Relaxed structures from a DFT study of the reaction Ni* + Al(CH3)3(g) → [1 Al in Ni's place, with 1 CH3 adsorbed]* + Ni(CH3)2(g) at a top Ni atom (originally bonded to 5 O) on bare NiO(100)

They can include metastable forms and reference structures, such as a clean host or a free molecule. Learned potentials proposed many of the starting structures, and made any amorphous part.

A slab (AlCH3Ni79O80, net moment 2 μB), relaxed in r2SCAN+rVV10 with the first 64 atoms held:
164
Lattice="11.7531 0 0 2.9383 11.7208 0 0 0 27.5" pbc="T T F"
O 0 0.001 6
O 2.938 0.001 6
O 5.876 0.001 6
O 8.815 0.001 6
Ni 1.469 1.471 6.013
Ni 4.407 1.471 6.012
Ni 7.346 1.471 6.012
Ni 10.284 1.471 6.012
O 2.938 2.932 6
O 5.876 2.932 6
O 8.815 2.932 6
O 11.753 2.932 6
Ni 1.469 4.401 6.013
Ni 4.407 4.401 6.013
Ni 7.346 4.401 6.013
Ni 10.284 4.401 6.013
O 2.938 5.862 6
O 5.876 5.862 6
O 8.815 5.862 6
O 11.753 5.862 6
Ni 4.407 7.331 6.013
Ni 7.346 7.331 6.013
Ni 10.284 7.331 6.013
Ni 13.222 7.331 6.013
O 2.938 8.792 6
O 5.877 8.792 6
O 8.815 8.792 6
O 11.753 8.792 6
Ni 4.407 10.261 6.013
Ni 7.346 10.261 6.013
Ni 10.284 10.261 6.013
Ni 13.222 10.261 6.013
Ni 2.938 2.915 8.049
Ni 5.877 2.915 8.049
Ni 8.815 2.915 8.049
Ni 11.753 2.915 8.049
Ni 2.938 5.845 8.049
Ni 5.877 5.845 8.049
Ni 8.815 5.845 8.049
Ni 11.753 5.845 8.049
Ni 2.938 8.775 8.049
Ni 5.877 8.775 8.049
Ni 8.815 8.775 8.049
Ni 11.753 8.775 8.049
Ni 2.938 11.705 8.049
Ni 5.876 11.705 8.049
Ni 8.815 11.705 8.049
Ni 11.753 11.705 8.049
O 1.469 1.448 8.062
O 4.407 1.448 8.061
O 7.346 1.448 8.061
O 10.284 1.448 8.062
O 1.469 4.378 8.062
O 4.407 4.378 8.062
O 7.346 4.378 8.062
O 10.284 4.378 8.062
O 4.407 7.308 8.062
O 7.346 7.308 8.062
O 10.284 7.308 8.062
O 13.222 7.308 8.062
O 4.407 10.238 8.062
O 7.346 10.238 8.062
O 10.284 10.238 8.062
O 13.222 10.238 8.062
Ni 1.469 1.442 10.131
Ni 4.407 1.441 10.131
Ni 7.346 1.441 10.132
Ni 10.284 1.442 10.132
O 2.937 2.906 10.131
O 5.877 2.904 10.131
O 8.813 2.906 10.134
O 11.753 2.907 10.133
Ni 1.47 4.373 10.132
Ni 4.408 4.371 10.128
Ni 7.345 4.373 10.131
Ni 10.284 4.371 10.131
O 2.938 5.836 10.127
O 5.878 5.836 10.128
O 8.817 5.836 10.132
O 11.753 5.837 10.132
Ni 4.407 7.302 10.139
Ni 7.347 7.302 10.128
Ni 10.284 7.302 10.131
Ni 13.222 7.302 10.129
O 2.936 8.767 10.129
O 5.876 8.768 10.128
O 8.816 8.767 10.131
O 11.752 8.768 10.132
Ni 4.407 10.233 10.129
Ni 7.344 10.231 10.131
Ni 10.284 10.232 10.131
Ni 13.223 10.231 10.131
O 2.938 11.698 10.132
O 5.877 11.699 10.132
O 8.815 11.697 10.133
O 11.754 11.697 10.133
O 1.47 1.436 12.203
O 4.409 1.434 12.203
O 7.346 1.434 12.204
O 10.285 1.436 12.204
Ni 2.939 2.899 12.211
Ni 5.876 2.899 12.211
Ni 8.813 2.9 12.213
Ni 11.755 2.901 12.214
O 1.473 4.37 12.203
O 4.407 4.358 12.193
O 7.34 4.37 12.203
O 10.283 4.366 12.203
Ni 2.953 5.842 12.204
Ni 5.862 5.842 12.204
Ni 8.813 5.829 12.211
Ni 11.755 5.829 12.212
O 7.351 7.296 12.195
O 10.285 7.295 12.204
O 13.218 7.296 12.196
Ni 2.953 8.743 12.206
Ni 5.862 8.742 12.206
Ni 8.813 8.758 12.211
Ni 11.755 8.758 12.212
O 4.407 10.23 12.196
O 7.34 10.222 12.202
O 10.283 10.225 12.203
O 13.227 10.222 12.203
Ni 2.939 11.687 12.211
Ni 5.876 11.687 12.211
Ni 8.813 11.686 12.214
Ni 11.755 11.686 12.214
O 4.409 7.292 12.25
Ni 10.285 1.415 14.25
Ni 4.408 4.35 14.242
Ni 1.479 4.353 14.244
Ni 7.336 4.353 14.244
O 3.01 5.882 14.226
O 5.807 5.883 14.225
Ni 7.34 7.275 14.244
Ni 13.228 7.275 14.243
O 3.004 8.681 14.227
O 5.813 8.682 14.227
Ni 4.407 10.204 14.245
Ni 7.336 10.195 14.246
Ni 13.232 10.196 14.245
Ni 1.47 1.415 14.25
Ni 4.407 1.414 14.251
Ni 7.345 1.413 14.25
O 2.939 2.892 14.262
O 5.878 2.892 14.262
O 8.808 2.889 14.262
O 11.759 2.889 14.262
Ni 10.284 4.346 14.251
O 8.805 5.815 14.261
O 11.762 5.815 14.262
Ni 10.284 7.274 14.251
O 8.805 8.743 14.262
O 11.762 8.743 14.262
Ni 10.284 10.202 14.251
O 2.938 11.666 14.262
O 5.879 11.666 14.262
O 8.808 11.668 14.262
O 11.759 11.668 14.262
Al 4.408 7.283 14.536
C 4.409 7.328 16.524
H 4.412 8.355 16.91
H 3.53 6.839 16.961
H 5.285 6.834 16.961
